Relaxed structures from a DFT study of Ta on Ga's site in GaN (P63mc)

They can include metastable forms and reference structures, such as a clean host or a free molecule. Learned potentials proposed many of the starting structures, and made any amorphous part.

A periodic cell (Ga149N150Ta, charge +1, net moment 1 μB), relaxed in DD-r2SCAN (18.4% exact exchange):
300
Lattice="15.8551 0 0 -7.9275 13.7309 0 0 0 15.4707" pbc="T T T"
Ga -0.002 1.829 0
Ga 3.169 1.827 0.002
Ga 6.341 1.828 0.001
Ga 9.513 1.827 0.002
Ga 12.684 1.829 0
Ga -1.586 4.575 0.001
Ga 1.582 4.574 0.004
Ga 4.754 4.572 0.009
Ga 7.929 4.572 0.009
Ga 11.101 4.574 0.004
Ga -3.169 7.324 0.003
Ga -0.003 7.324 0.003
Ga 3.166 7.323 0.007
Ga 6.341 7.321 0.008
Ga 9.517 7.323 0.007
Ga -4.754 10.071 0.001
Ga -1.586 10.071 0
Ga 1.582 10.071 0.001
Ga 4.756 10.068 0.005
Ga 7.927 10.068 0.005
Ga -6.342 12.814 -0.001
Ga -3.171 12.815 0
Ga -0.001 12.815 0
Ga 3.17 12.814 -0.001
Ga 6.341 12.815 -0.001
N -0.001 1.83 1.943
N 3.17 1.83 1.945
N 6.341 1.831 1.945
N 9.512 1.83 1.945
N 12.684 1.83 1.943
N -1.586 4.577 1.945
N 1.584 4.576 1.946
N 11.099 4.576 1.946
N -3.171 7.324 1.946
N -0.001 7.324 1.946
N -4.756 10.07 1.944
N -1.586 10.07 1.944
N 1.584 10.07 1.944
N 4.758 10.067 1.949
N 7.925 10.067 1.949
N -6.342 12.815 1.943
N -3.171 12.816 1.943
N -0.001 12.816 1.943
N 3.17 12.815 1.943
N 6.341 12.815 1.942
N 4.756 4.578 1.952
N 7.927 4.578 1.952
N 3.171 7.322 1.95
N 6.341 7.321 1.952
N 9.511 7.322 1.95
Ga 1.584 0.915 2.576
Ga 4.756 0.915 2.577
Ga 7.927 0.915 2.577
Ga 11.099 0.915 2.576
Ga 14.269 0.916 2.576
Ga -0.002 3.66 2.578
Ga 3.167 3.659 2.578
Ga 6.341 3.659 2.579
Ga 9.516 3.659 2.578
Ga 12.685 3.66 2.578
Ga -1.586 6.407 2.577
Ga 1.581 6.406 2.577
Ga 4.756 6.408 2.586
Ga 7.927 6.408 2.586
Ga 11.101 6.406 2.577
Ga -3.17 9.155 2.577
Ga -0.002 9.155 2.577
Ga 3.167 9.155 2.575
Ga 6.341 9.152 2.585
Ga 9.516 9.155 2.575
Ga -4.756 11.901 2.576
Ga -1.586 11.901 2.577
Ga 1.584 11.901 2.576
Ga 4.756 11.903 2.574
Ga 7.927 11.903 2.574
N 1.584 0.916 4.52
N 4.756 0.917 4.522
N 7.927 0.917 4.523
N 11.099 0.916 4.52
N 14.269 0.916 4.521
N -0.001 3.661 4.522
N 3.168 3.661 4.523
N 6.341 3.661 4.525
N 9.515 3.661 4.523
N 12.684 3.661 4.522
N -1.586 6.407 4.522
N 1.582 6.407 4.522
N 4.757 6.41 4.54
N 7.926 6.41 4.54
N 11.101 6.407 4.522
N -3.171 9.155 4.522
N -0.002 9.155 4.522
N 3.166 9.155 4.52
N 6.341 9.151 4.539
N 9.517 9.155 4.52
N -4.756 11.902 4.521
N -1.586 11.902 4.522
N 1.584 11.902 4.521
N 4.755 11.904 4.518
N 7.927 11.904 4.518
Ga 4.753 4.569 5.149
Ga 7.93 4.569 5.149
Ga 3.159 7.328 5.147
Ga 9.524 7.328 5.147
Ga 4.746 10.077 5.143
Ga 7.937 10.077 5.143
Ga -0.001 1.831 5.153
Ga 3.169 1.828 5.153
Ga 6.341 1.828 5.155
Ga 9.514 1.828 5.153
Ga 12.684 1.831 5.153
Ga -1.586 4.577 5.154
Ga 1.581 4.576 5.154
Ga 11.102 4.576 5.154
Ga -3.168 7.325 5.153
Ga -0.004 7.325 5.153
Ga 6.341 7.322 5.168
Ga -4.752 10.073 5.154
Ga -1.586 10.072 5.154
Ga 1.58 10.073 5.154
Ga -6.341 12.818 5.151
Ga -3.171 12.817 5.154
Ga -0.002 12.817 5.154
Ga 3.168 12.818 5.151
Ga 6.341 12.818 5.151
N -0.001 1.831 7.099
N 3.169 1.829 7.099
N 6.341 1.834 7.103
N 9.513 1.829 7.099
N 12.684 1.831 7.099
N -1.586 4.578 7.1
N 1.582 4.578 7.101
N 4.751 4.568 7.101
N 7.931 4.568 7.101
N 11.101 4.578 7.101
N -3.167 7.327 7.098
N -0.005 7.327 7.098
N 3.155 7.329 7.097
N 9.528 7.329 7.098
N -4.753 10.073 7.1
N -1.586 10.073 7.1
N 1.581 10.073 7.1
N 4.741 10.08 7.088
N 7.942 10.079 7.088
N -6.339 12.819 7.097
N -3.171 12.819 7.1
N -0.002 12.819 7.1
N 3.167 12.819 7.097
N 6.341 12.816 7.098
N 6.341 7.321 7.162
Ga 1.583 0.916 7.731
Ga 4.755 0.916 7.732
Ga 7.928 0.916 7.732
Ga 11.1 0.916 7.731
Ga 14.269 0.917 7.731
Ga -0.004 3.66 7.733
Ga 3.158 3.653 7.729
Ga 6.341 3.659 7.731
Ga 9.524 3.653 7.729
Ga 12.687 3.66 7.733
Ga -1.586 6.408 7.731
Ga 1.568 6.407 7.731
Ga 4.714 6.39 7.69
Ga 7.968 6.39 7.69
Ga 11.114 6.407 7.731
Ga -3.168 9.157 7.733
Ga -0.004 9.157 7.733
Ga 3.161 9.161 7.731
Ga 6.341 9.203 7.679
Ga 9.521 9.161 7.731
Ga -4.754 11.904 7.731
Ga -1.586 11.903 7.732
Ga 1.582 11.904 7.731
Ga 4.751 11.912 7.726
Ga 7.932 11.912 7.726
N 6.341 9.209 9.633
N 1.581 0.915 9.676
N 4.756 0.921 9.679
N 7.927 0.921 9.679
N 11.102 0.915 9.676
N 14.269 0.915 9.677
N 9.53 3.65 9.676
N -0.005 3.658 9.678
N 3.153 3.65 9.676
N 6.341 3.678 9.682
N 12.687 3.658 9.678
N -1.586 6.404 9.676
N 1.554 6.404 9.678
N 4.652 6.39 9.675
N 8.032 6.389 9.676
N 11.129 6.404 9.678
N -3.17 9.156 9.679
N -0.003 9.156 9.679
N 3.166 9.16 9.681
N 9.516 9.16 9.681
N -4.755 11.906 9.677
N -1.586 11.905 9.678
N 1.583 11.906 9.677
N 4.752 11.912 9.673
N 7.931 11.912 9.673
Ta 6.342 7.272 10.202
Ga -0.003 1.829 10.313
Ga 3.162 1.819 10.315
Ga 6.341 1.827 10.315
Ga 9.52 1.819 10.315
Ga 12.686 1.829 10.313
Ga 4.725 4.525 10.324
Ga 7.958 4.524 10.325
Ga -1.586 4.575 10.314
Ga 1.571 4.574 10.317
Ga 11.112 4.573 10.317
Ga -3.153 7.327 10.317
Ga -0.019 7.327 10.317
Ga 3.087 7.343 10.336
Ga 9.596 7.343 10.336
Ga -4.746 10.081 10.314
Ga -1.586 10.076 10.314
Ga 1.573 10.081 10.314
Ga 4.732 10.104 10.319
Ga 7.95 10.104 10.318
Ga -6.338 12.822 10.313
Ga -3.169 12.819 10.313
Ga -0.003 12.819 10.313
Ga 3.166 12.822 10.313
Ga 6.341 12.821 10.312
N 6.342 7.296 12.245
N -0.001 1.828 12.257
N 3.168 1.827 12.258
N 6.341 1.831 12.257
N 9.515 1.826 12.258
N 12.684 1.828 12.257
N -1.586 4.577 12.258
N 1.583 4.576 12.26
N 4.75 4.567 12.258
N 7.933 4.567 12.258
N 11.1 4.576 12.26
N -3.169 7.324 12.26
N -0.003 7.324 12.26
N 3.163 7.322 12.27
N 9.52 7.322 12.27
N -4.757 10.069 12.258
N -1.586 10.071 12.257
N 1.585 10.069 12.258
N 4.758 10.061 12.255
N 7.925 10.061 12.255
N -6.344 12.811 12.257
N -3.172 12.816 12.257
N -0.001 12.816 12.257
N 3.172 12.811 12.257
N 6.341 12.811 12.256
Ga 1.581 0.911 12.894
Ga 4.755 0.913 12.894
Ga 7.928 0.913 12.894
Ga 11.101 0.911 12.894
Ga 14.269 0.913 12.892
Ga -0.004 3.658 12.894
Ga 3.159 3.651 12.9
Ga 6.341 3.654 12.9
Ga 9.524 3.651 12.9
Ga 12.687 3.658 12.894
Ga -1.586 6.406 12.897
Ga 1.572 6.403 12.904
Ga 4.733 6.384 12.912
Ga 7.951 6.384 12.913
Ga 11.111 6.403 12.904
Ga -3.169 9.156 12.895
Ga -0.003 9.156 12.895
Ga 3.165 9.156 12.902
Ga 6.342 9.155 12.898
Ga 9.518 9.156 12.902
Ga -4.756 11.901 12.893
Ga -1.586 11.901 12.893
Ga 1.583 11.901 12.893
Ga 4.757 11.9 12.895
Ga 7.926 11.9 12.895
N 1.584 0.914 14.836
N 4.756 0.916 14.836
N 7.927 0.916 14.836
N 11.099 0.914 14.836
N 14.269 0.913 14.835
N -0.001 3.66 14.837
N 3.17 3.661 14.84
N 6.341 3.663 14.84
N 9.513 3.661 14.84
N 12.684 3.66 14.837
N -1.586 6.407 14.839
N 1.583 6.406 14.843
N 4.755 6.406 14.842
N 7.928 6.406 14.842
N 11.099 6.406 14.843
N 6.341 9.148 14.837
N -3.171 9.154 14.837
N -0.001 9.154 14.837
N 3.171 9.153 14.841
N 9.512 9.153 14.841
N -4.757 11.9 14.836
N -1.586 11.901 14.836
N 1.584 11.9 14.836
N 4.756 11.896 14.836
N 7.926 11.896 14.836

A periodic cell (Ga149N150Ta, charge +2), relaxed in r2SCAN:
300
Lattice="15.919 0 0 -7.9595 13.7863 0 0 0 15.5531" pbc="T T T"
Ga 6.38 1.84 0.001
Ga 9.536 1.84 0.001
Ga 3.256 1.86 0.017
Ga 12.66 1.86 0.017
Ga -1.649 4.649 0.017
Ga 1.646 4.648 0.017
Ga 4.792 4.606 0.002
Ga 7.958 4.599 0
Ga 11.124 4.606 0.002
Ga -3.194 7.364 0.001
Ga -0.001 7.367 0.005
Ga 3.191 7.364 0.001
Ga 6.369 7.351 0
Ga 9.548 7.351 0
Ga -4.772 10.097 0.001
Ga -1.591 10.111 0
Ga 1.588 10.111 0
Ga 4.769 10.097 0.001
Ga 7.958 10.089 0.002
Ga -6.351 12.793 0.017
Ga 6.348 12.793 0.017
Ga -3.173 12.861 0.005
Ga -0.001 12.865 0
Ga 3.171 12.861 0.005
N -0.001 1.838 1.911
N 3.184 1.84 1.954
N 6.367 1.84 1.951
N 9.549 1.84 1.951
N 12.732 1.84 1.954
N -1.595 4.597 1.954
N 1.593 4.597 1.954
N 4.774 4.595 1.952
N 7.958 4.596 1.951
N 11.143 4.595 1.952
N -3.187 7.353 1.951
N -0.001 7.352 1.954
N 3.184 7.353 1.951
N 6.367 7.353 1.951
N 9.55 7.353 1.951
N -4.778 10.109 1.951
N -1.594 10.11 1.952
N 1.591 10.11 1.952
N 4.775 10.109 1.951
N 7.958 10.111 1.952
N -6.369 12.865 1.954
N -3.186 12.868 1.954
N -0.001 12.868 1.952
N 3.183 12.868 1.954
N 6.366 12.865 1.954
Ga 1.645 0.888 2.626
Ga 4.792 0.913 2.603
Ga 7.958 0.917 2.596
Ga 11.124 0.914 2.603
Ga 14.271 0.888 2.626
Ga -0.001 3.739 2.626
Ga 3.194 3.683 2.609
Ga 6.37 3.678 2.596
Ga 9.546 3.678 2.596
Ga 12.722 3.684 2.609
Ga 4.778 6.437 2.596
Ga 7.958 6.434 2.594
Ga 11.139 6.437 2.596
Ga -1.597 6.452 2.603
Ga 1.594 6.452 2.603
Ga -3.183 9.192 2.596
Ga -0.001 9.196 2.595
Ga 3.181 9.192 2.596
Ga 6.365 9.187 2.596
Ga 9.551 9.187 2.596
Ga -4.763 11.936 2.603
Ga -1.589 11.946 2.596
Ga 1.586 11.946 2.596
Ga 4.76 11.936 2.603
Ga 7.958 11.935 2.609
N 1.587 0.921 4.548
N 4.773 0.92 4.548
N 7.958 0.919 4.545
N 11.144 0.92 4.548
N 14.329 0.921 4.548
N -0.001 3.673 4.548
N 6.366 3.676 4.545
N 9.55 3.676 4.545
N -1.593 6.432 4.548
N 1.59 6.432 4.548
N 4.774 6.434 4.545
N 7.958 6.434 4.544
N 11.142 6.434 4.545
N -3.185 9.191 4.545
N -0.001 9.191 4.545
N 3.182 9.191 4.545
N 6.366 9.192 4.545
N 9.55 9.192 4.545
N -4.778 11.95 4.548
N -1.594 11.949 4.545
N 1.591 11.949 4.545
N 4.775 11.95 4.548
N 3.181 3.676 4.551
N 12.735 3.676 4.551
N 7.958 11.95 4.551
Ga -0.001 1.838 5.199
Ga 3.19 1.842 5.197
Ga 6.37 1.84 5.188
Ga 9.547 1.84 5.188
Ga 12.726 1.842 5.197
Ga -1.6 4.601 5.197
Ga 1.597 4.601 5.197
Ga 4.78 4.599 5.189
Ga 7.958 4.597 5.186
Ga 11.136 4.599 5.189
Ga -3.188 7.355 5.188
Ga -0.001 7.357 5.19
Ga 3.186 7.355 5.188
Ga 6.368 7.352 5.186
Ga 9.549 7.352 5.186
Ga -4.777 10.106 5.188
Ga -1.593 10.11 5.187
Ga 1.59 10.11 5.187
Ga 4.774 10.106 5.188
Ga 7.958 10.104 5.189
Ga -6.368 12.859 5.197
Ga -3.182 12.865 5.19
Ga -0.001 12.867 5.186
Ga 3.179 12.865 5.19
Ga 6.365 12.859 5.197
N -0.001 1.838 7.146
N 3.181 1.838 7.144
N 6.366 1.839 7.138
N 9.55 1.839 7.138
N 12.735 1.838 7.144
N -1.592 4.595 7.144
N 1.589 4.595 7.144
N 4.774 4.596 7.139
N 7.958 4.596 7.137
N 11.142 4.596 7.139
N -3.185 7.353 7.138
N -0.001 7.353 7.139
N 3.183 7.353 7.138
N 6.366 7.353 7.137
N 9.55 7.353 7.137
N -4.777 10.11 7.138
N -1.593 10.11 7.137
N 1.591 10.11 7.137
N 4.775 10.11 7.138
N 7.958 10.11 7.139
N -6.369 12.869 7.144
N -3.185 12.867 7.139
N -0.001 12.868 7.137
N 3.182 12.867 7.139
N 6.366 12.869 7.144
Ga 1.593 0.918 7.783
Ga 4.779 0.917 7.777
Ga 7.958 0.918 7.776
Ga 11.137 0.917 7.777
Ga 14.323 0.918 7.783
Ga -0.001 3.679 7.783
Ga 3.186 3.679 7.778
Ga 6.368 3.677 7.776
Ga 9.548 3.677 7.776
Ga 12.73 3.679 7.778
Ga -1.594 6.439 7.777
Ga 1.591 6.439 7.777
Ga 4.776 6.435 7.776
Ga 7.958 6.434 7.776
Ga 11.14 6.435 7.776
Ga -3.184 9.192 7.776
Ga -0.001 9.193 7.776
Ga 3.181 9.192 7.776
Ga 6.366 9.189 7.776
Ga 9.551 9.189 7.776
Ga -4.773 11.945 7.777
Ga -1.591 11.947 7.776
Ga 1.588 11.947 7.776
Ga 4.77 11.945 7.777
Ga 7.958 11.944 7.778
N 1.591 0.919 9.745
N 4.776 0.918 9.731
N 7.958 0.919 9.729
N 11.14 0.919 9.731
N 14.325 0.919 9.745
N -0.001 3.677 9.745
N 3.184 3.678 9.733
N 6.367 3.677 9.73
N 9.549 3.677 9.73
N 12.732 3.678 9.733
N -1.594 6.436 9.731
N 1.591 6.436 9.731
N 4.775 6.434 9.73
N 7.958 6.434 9.729
N 11.142 6.434 9.73
N -3.185 9.192 9.729
N -0.001 9.192 9.729
N 3.182 9.192 9.729
N 6.366 9.191 9.73
N 9.55 9.191 9.73
N -4.775 11.947 9.731
N -1.593 11.948 9.729
N 1.59 11.948 9.729
N 4.773 11.947 9.731
N 7.958 11.946 9.733
Ga -0.001 1.838 10.357
Ga 3.194 1.842 10.357
Ga 6.37 1.84 10.364
Ga 9.546 1.84 10.364
Ga 12.722 1.842 10.357
Ga -1.602 4.604 10.357
Ga 1.599 4.604 10.357
Ga 4.781 4.599 10.365
Ga 7.958 4.597 10.365
Ga 11.135 4.599 10.365
Ga -3.188 7.356 10.364
Ga -0.001 7.358 10.364
Ga 3.186 7.356 10.364
Ga 6.368 7.352 10.365
Ga 9.549 7.352 10.365
Ga -4.776 10.106 10.364
Ga -1.593 10.11 10.365
Ga 1.59 10.11 10.365
Ga 4.773 10.106 10.364
Ga 7.958 10.103 10.365
Ga -6.366 12.856 10.357
Ga -3.181 12.865 10.364
Ga -0.001 12.867 10.365
Ga 3.178 12.865 10.364
Ga 6.364 12.856 10.357
N 3.191 1.842 12.325
N 6.368 1.84 12.32
N 9.548 1.84 12.32
N 12.726 1.842 12.325
N -1.6 4.601 12.325
N 1.597 4.601 12.325
N 4.776 4.597 12.322
N 7.958 4.596 12.32
N 11.14 4.597 12.322
N -3.187 7.354 12.32
N -0.001 7.354 12.321
N 3.185 7.354 12.32
N 6.367 7.353 12.32
N 9.549 7.353 12.32
N -4.777 10.108 12.32
N -1.593 10.11 12.32
N 1.591 10.11 12.32
N 4.775 10.108 12.32
N 7.958 10.108 12.322
N -6.368 12.859 12.325
N -3.184 12.867 12.321
N -0.001 12.868 12.32
N 3.181 12.867 12.321
N 6.365 12.859 12.325
N -0.001 1.838 12.356
Ga 1.619 0.903 12.887
Ga 14.298 0.903 12.887
Ga -0.001 3.709 12.887
Ga 4.789 0.914 12.952
Ga 7.958 0.917 12.955
Ga 11.127 0.914 12.952
Ga 3.194 3.683 12.953
Ga 6.371 3.678 12.957
Ga 9.546 3.678 12.957
Ga 12.723 3.683 12.953
Ga -1.596 6.45 12.952
Ga 1.593 6.45 12.952
Ga 4.777 6.437 12.957
Ga 7.958 6.434 12.958
Ga 11.139 6.437 12.957
Ga -3.183 9.192 12.955
Ga -0.001 9.196 12.957
Ga 3.181 9.192 12.955
Ga 6.365 9.187 12.957
Ga 9.551 9.187 12.957
Ga -4.765 11.938 12.952
Ga -1.589 11.946 12.957
Ga 1.586 11.946 12.957
Ga 4.762 11.938 12.952
Ga 7.958 11.935 12.953
N 1.601 0.913 14.916
N 4.782 0.914 14.91
N 7.958 0.916 14.91
N 11.134 0.914 14.91
N 14.315 0.913 14.916
N -0.001 3.688 14.916
N 3.182 3.677 14.914
N 6.367 3.675 14.912
N 9.549 3.675 14.912
N 12.734 3.677 14.914
N -1.593 6.444 14.91
N 1.59 6.444 14.91
N 4.773 6.435 14.912
N 7.958 6.434 14.912
N 11.143 6.435 14.912
N -3.182 9.193 14.91
N -0.001 9.193 14.912
N 3.179 9.193 14.91
N 6.364 9.191 14.912
N 9.552 9.191 14.912
N -4.768 11.944 14.91
N -1.592 11.948 14.912
N 1.589 11.948 14.911
N 4.765 11.944 14.91
N 7.958 11.948 14.914
Ta -0.002 1.838 15.519

A periodic cell (Ga149N150Ta, charge +2), relaxed in HSEsol:
300
Lattice="15.8109 0 0 -7.9054 13.6926 0 0 0 15.4283" pbc="T T T"
Ga 3.234 1.847 0.016
Ga 6.337 1.827 -0.001
Ga 9.471 1.827 -0.001
Ga 12.574 1.848 0.016
Ga -1.638 4.618 0.016
Ga 1.635 4.618 0.016
Ga 4.76 4.575 0
Ga 11.048 4.575 0
Ga -3.172 7.315 -0.001
Ga -0.001 7.317 0.003
Ga 3.169 7.315 -0.001
Ga -4.739 10.028 -0.001
Ga -1.58 10.043 -0.001
Ga 1.577 10.043 -0.001
Ga 4.736 10.028 -0.001
Ga 7.904 10.021 0
Ga -6.308 12.705 0.016
Ga 6.305 12.705 0.016
Ga -3.152 12.773 0.003
Ga -0.001 12.778 -0.001
Ga 3.149 12.773 0.003
N -0.001 1.826 1.896
N 3.162 1.827 1.939
N 6.323 1.827 1.936
N 9.485 1.827 1.936
N 12.646 1.827 1.939
N -1.585 4.565 1.939
N 1.582 4.565 1.939
N 4.741 4.564 1.937
N 7.904 4.565 1.936
N 11.067 4.564 1.937
N -3.165 7.303 1.936
N -0.001 7.301 1.939
N 3.162 7.303 1.936
N 6.323 7.303 1.936
N 9.485 7.303 1.936
N -4.746 10.04 1.936
N -1.583 10.041 1.937
N 1.58 10.041 1.937
N 4.743 10.041 1.936
N 7.904 10.043 1.937
N -6.326 12.778 1.939
N -3.165 12.781 1.939
N -0.001 12.781 1.937
N 3.162 12.781 1.939
N 6.323 12.778 1.939
Ga 1.633 0.882 2.605
Ga 4.759 0.908 2.581
Ga 7.904 0.911 2.574
Ga 11.049 0.908 2.581
Ga 14.175 0.882 2.604
Ga -0.001 3.714 2.604
Ga 3.172 3.658 2.587
Ga 6.327 3.653 2.574
Ga 9.481 3.653 2.574
Ga 12.636 3.658 2.587
Ga -1.587 6.408 2.581
Ga 1.584 6.408 2.581
Ga 4.745 6.393 2.574
Ga 7.904 6.39 2.572
Ga 11.063 6.393 2.574
Ga -3.162 9.13 2.574
Ga -0.001 9.133 2.573
Ga 3.159 9.13 2.574
Ga 6.322 9.124 2.574
Ga 9.486 9.124 2.574
Ga -4.731 11.855 2.581
Ga -1.578 11.865 2.573
Ga 1.576 11.865 2.573
Ga 4.728 11.855 2.581
Ga 7.904 11.854 2.587
N 1.576 0.915 4.513
N 4.74 0.914 4.513
N 7.904 0.913 4.509
N 11.068 0.913 4.513
N 14.232 0.915 4.513
N -0.001 3.648 4.513
N 3.159 3.651 4.515
N 6.322 3.651 4.509
N 9.486 3.651 4.509
N 12.649 3.651 4.515
N -1.582 6.388 4.513
N 1.579 6.388 4.513
N 4.741 6.39 4.509
N 7.904 6.39 4.508
N 11.067 6.39 4.509
N -3.164 9.129 4.509
N -0.001 9.128 4.509
N 3.161 9.129 4.509
N 6.323 9.129 4.509
N 9.485 9.129 4.509
N -4.746 11.869 4.513
N -1.583 11.867 4.509
N 1.58 11.867 4.509
N 4.743 11.869 4.513
N 7.904 11.869 4.515
Ga 6.326 1.827 5.146
Ga 9.482 1.827 5.146
Ga 4.747 4.567 5.147
Ga 7.904 4.566 5.143
Ga 11.061 4.568 5.147
Ga -3.167 7.305 5.146
Ga -0.001 7.307 5.147
Ga 3.164 7.305 5.145
Ga 6.324 7.302 5.143
Ga 9.484 7.302 5.143
Ga -4.745 10.038 5.146
Ga -1.582 10.042 5.144
Ga 1.579 10.042 5.144
Ga 4.742 10.038 5.146
Ga 7.904 10.035 5.147
Ga -3.16 12.778 5.147
Ga -0.001 12.78 5.144
Ga 3.158 12.778 5.147
Ga -0.001 1.826 5.159
Ga 3.168 1.829 5.156
Ga 12.64 1.829 5.156
Ga -1.589 4.569 5.156
Ga 1.586 4.569 5.156
Ga -6.325 12.772 5.156
Ga 6.322 12.772 5.156
N -0.001 1.826 7.092
N 3.159 1.825 7.089
N 6.323 1.826 7.082
N 9.485 1.826 7.082
N 12.649 1.825 7.089
N -1.581 4.563 7.089
N 1.578 4.563 7.089
N 4.742 4.564 7.083
N 7.904 4.565 7.08
N 11.066 4.564 7.083
N -3.164 7.303 7.082
N -0.001 7.303 7.083
N 3.161 7.303 7.082
N 6.323 7.303 7.08
N 9.485 7.303 7.08
N -4.745 10.041 7.082
N -1.583 10.041 7.08
N 1.58 10.041 7.08
N 4.742 10.042 7.082
N 7.904 10.042 7.083
N -6.326 12.782 7.089
N -3.164 12.78 7.083
N -0.001 12.78 7.08
N 3.161 12.78 7.083
N 6.323 12.782 7.089
Ga 1.582 0.912 7.722
Ga 4.747 0.911 7.714
Ga 7.904 0.912 7.712
Ga 11.061 0.911 7.714
Ga 14.226 0.912 7.722
Ga -0.001 3.654 7.722
Ga 3.165 3.654 7.715
Ga 6.325 3.652 7.713
Ga 9.483 3.652 7.713
Ga 12.643 3.654 7.715
Ga -1.583 6.395 7.714
Ga 1.58 6.395 7.714
Ga 4.743 6.392 7.713
Ga 7.904 6.39 7.712
Ga 11.065 6.392 7.713
Ga -3.163 9.129 7.712
Ga -0.001 9.131 7.712
Ga 3.16 9.129 7.712
Ga 6.322 9.127 7.713
Ga 9.486 9.127 7.713
Ga -4.741 11.864 7.714
Ga -1.58 11.866 7.712
Ga 1.578 11.866 7.712
Ga 4.738 11.864 7.714
Ga 7.904 11.862 7.715
N 1.58 0.913 9.67
N 4.744 0.912 9.654
N 7.904 0.912 9.651
N 11.064 0.912 9.654
N 14.228 0.913 9.67
N -0.001 3.652 9.67
N 3.163 3.653 9.657
N 6.324 3.652 9.652
N 9.485 3.652 9.652
N 12.645 3.653 9.657
N -1.583 6.392 9.654
N 1.58 6.392 9.654
N 4.742 6.391 9.652
N 7.904 6.39 9.651
N 11.066 6.391 9.652
N -3.163 9.129 9.651
N -0.001 9.129 9.651
N 3.16 9.129 9.651
N 6.323 9.128 9.652
N 9.485 9.128 9.652
N -4.743 11.866 9.654
N -1.582 11.867 9.651
N 1.579 11.867 9.651
N 4.74 11.866 9.654
N 7.904 11.865 9.657
Ga -0.001 1.826 10.276
Ga 3.173 1.829 10.275
Ga 6.327 1.827 10.28
Ga 9.481 1.827 10.28
Ga 12.635 1.829 10.274
Ga -1.591 4.573 10.275
Ga 1.589 4.573 10.274
Ga 4.748 4.568 10.281
Ga 7.904 4.566 10.281
Ga 11.06 4.568 10.281
Ga -3.167 7.306 10.28
Ga -0.001 7.308 10.28
Ga 3.164 7.306 10.28
Ga 6.324 7.302 10.281
Ga 9.484 7.302 10.281
Ga -4.744 10.037 10.28
Ga -1.582 10.042 10.281
Ga 1.579 10.042 10.281
Ga 4.741 10.037 10.28
Ga 7.904 10.034 10.281
Ga -6.323 12.768 10.274
Ga -3.159 12.778 10.28
Ga -0.001 12.779 10.281
Ga 3.157 12.778 10.28
Ga 6.32 12.768 10.274
N 3.169 1.829 12.228
N 6.325 1.828 12.222
N 9.483 1.828 12.222
N 12.639 1.829 12.228
N -1.59 4.57 12.228
N 1.587 4.57 12.228
N 4.744 4.566 12.224
N 7.904 4.565 12.222
N 11.064 4.566 12.224
N -3.166 7.304 12.222
N -0.001 7.304 12.223
N 3.163 7.304 12.222
N 6.324 7.303 12.222
N 9.484 7.303 12.222
N -4.745 10.039 12.222
N -1.583 10.041 12.222
N 1.58 10.041 12.221
N 4.742 10.039 12.222
N 7.904 10.039 12.224
N -6.324 12.771 12.228
N -3.163 12.779 12.223
N -0.001 12.78 12.221
N 3.16 12.779 12.223
N 6.322 12.771 12.228
N -0.001 1.826 12.263
Ga 1.609 0.896 12.783
Ga 4.757 0.908 12.847
Ga 7.904 0.911 12.85
Ga 11.051 0.908 12.847
Ga 14.2 0.896 12.783
Ga -0.001 3.685 12.783
Ga 3.172 3.658 12.848
Ga 12.636 3.658 12.848
Ga -1.586 6.406 12.847
Ga 1.583 6.406 12.847
Ga -3.162 9.13 12.85
Ga 3.159 9.13 12.85
Ga -4.732 11.856 12.847
Ga 4.73 11.856 12.847
Ga 7.904 11.854 12.848
Ga 6.327 3.653 12.851
Ga 9.481 3.653 12.851
Ga 4.745 6.393 12.851
Ga 7.904 6.39 12.852
Ga 11.063 6.393 12.851
Ga -0.001 9.133 12.851
Ga 6.322 9.124 12.851
Ga 9.486 9.124 12.851
Ga -1.578 11.865 12.851
Ga 1.576 11.865 12.851
N 1.592 0.906 14.798
N 4.75 0.907 14.791
N 7.904 0.909 14.791
N 11.058 0.907 14.791
N 14.217 0.906 14.798
N 6.323 3.65 14.793
N 9.485 3.65 14.793
N -0.001 3.666 14.797
N 3.16 3.651 14.795
N 12.648 3.651 14.795
N -1.582 6.401 14.791
N 1.579 6.401 14.791
N 4.74 6.392 14.793
N 7.904 6.39 14.793
N 11.068 6.392 14.793
N -3.16 9.131 14.791
N -0.001 9.13 14.792
N 3.157 9.131 14.791
N 6.321 9.129 14.793
N 9.487 9.129 14.793
N -4.735 11.863 14.791
N -1.581 11.866 14.792
N 1.578 11.866 14.792
N 4.733 11.863 14.791
N 7.904 11.868 14.795
Ta -0.001 1.826 15.391
Ga 7.904 4.567 15.426
Ga 6.325 7.302 15.426
Ga 9.483 7.302 15.426
